Relaxed crystal structures

MgSnS3 (R-3), relaxed in r2SCAN+rVV10:
{"group": "R-3", "cell": {"a": 6.441, "c": 17.43}, "sites": [["Mg", "6c", 0, 0, 0.3547], ["Sn", "6c", 0, 0, 0.1522], ["S", "18f", 0.307, 0.0082, 0.2506]]}

CaSnS3 (R-3), relaxed in r2SCAN+rVV10:
{"group": "R-3", "cell": {"a": 6.658, "c": 18.533}, "sites": [["Ca", "6c", 0, 0, 0.3569], ["Sn", "6c", 0, 0, 0.1579], ["S", "18f", 0.3171, 0.0313, 0.2455]]}

CdSnS3 (R-3), relaxed in r2SCAN+rVV10:
{"group": "R-3", "cell": {"a": 6.556, "c": 17.774}, "sites": [["Cd", "6c", 0, 0, 0.3707], ["Sn", "6c", 0, 0, 0.1567], ["S", "18f", 0.3135, 0.0263, 0.2502]]}

YInS3 (R-3), relaxed in r2SCAN+rVV10:
{"group": "R-3", "cell": {"a": 6.734, "c": 17.993}, "sites": [["Y", "6c", 0, 0, 0.3516], ["In", "6c", 0, 0, 0.15], ["S", "18f", 0.3093, 0.0105, 0.2478]]}

KGeCl3 (R-3), relaxed in r2SCAN+rVV10:
{"group": "R-3", "cell": {"a": 7.177, "c": 20.092}, "sites": [["K", "6c", 0, 0, 0.1709], ["Ge", "6c", 0, 0, 0.3551], ["Cl", "18f", 0.3492, -0.0429, 0.2518]]}

ScGeS3 (R-3), relaxed in LDA:
{"group": "R-3", "cell": {"a": 6.213, "c": 18.299}, "sites": [["Sc", "6c", 0, 0, 0.1659], ["Ge", "6c", 0, 0, 0.4367], ["S", "18f", -0.0015, 0.3504, 0.5873]]}

ScGeS3 (R-3), relaxed in rev-vdW-DF2:
{"group": "R-3", "cell": {"a": 6.317, "c": 18.832}, "sites": [["Sc", "6c", 0, 0, 0.1659], ["Ge", "6c", 0, 0, 0.4378], ["S", "18f", -0.0015, 0.3493, 0.5859]]}

ScGeS3 (C2/m), relaxed in r2SCAN+rVV10:
{"group": "C2/m", "cell": {"a": 6.309, "b": 10.933, "c": 6.738, "beta": 109.04}, "sites": [["Sc", "4g", 0, 0.3326, 0], ["Ge", "4i", 0.0648, 0, 0.1826], ["S", "4i", 0.7428, 0, 0.2545], ["S", "8j", 0.2616, 0.1734, 0.2519]]}

ScGeS3 (P-31m), relaxed in r2SCAN+rVV10:
{"group": "P-31m", "cell": {"a": 6.298, "c": 6.403}, "sites": [["Sc", "2c", "1/3", "2/3", 0], ["Ge", "2e", 0, 0, 0.1805], ["S", "6k", 0.3464, 0, 0.253]]}
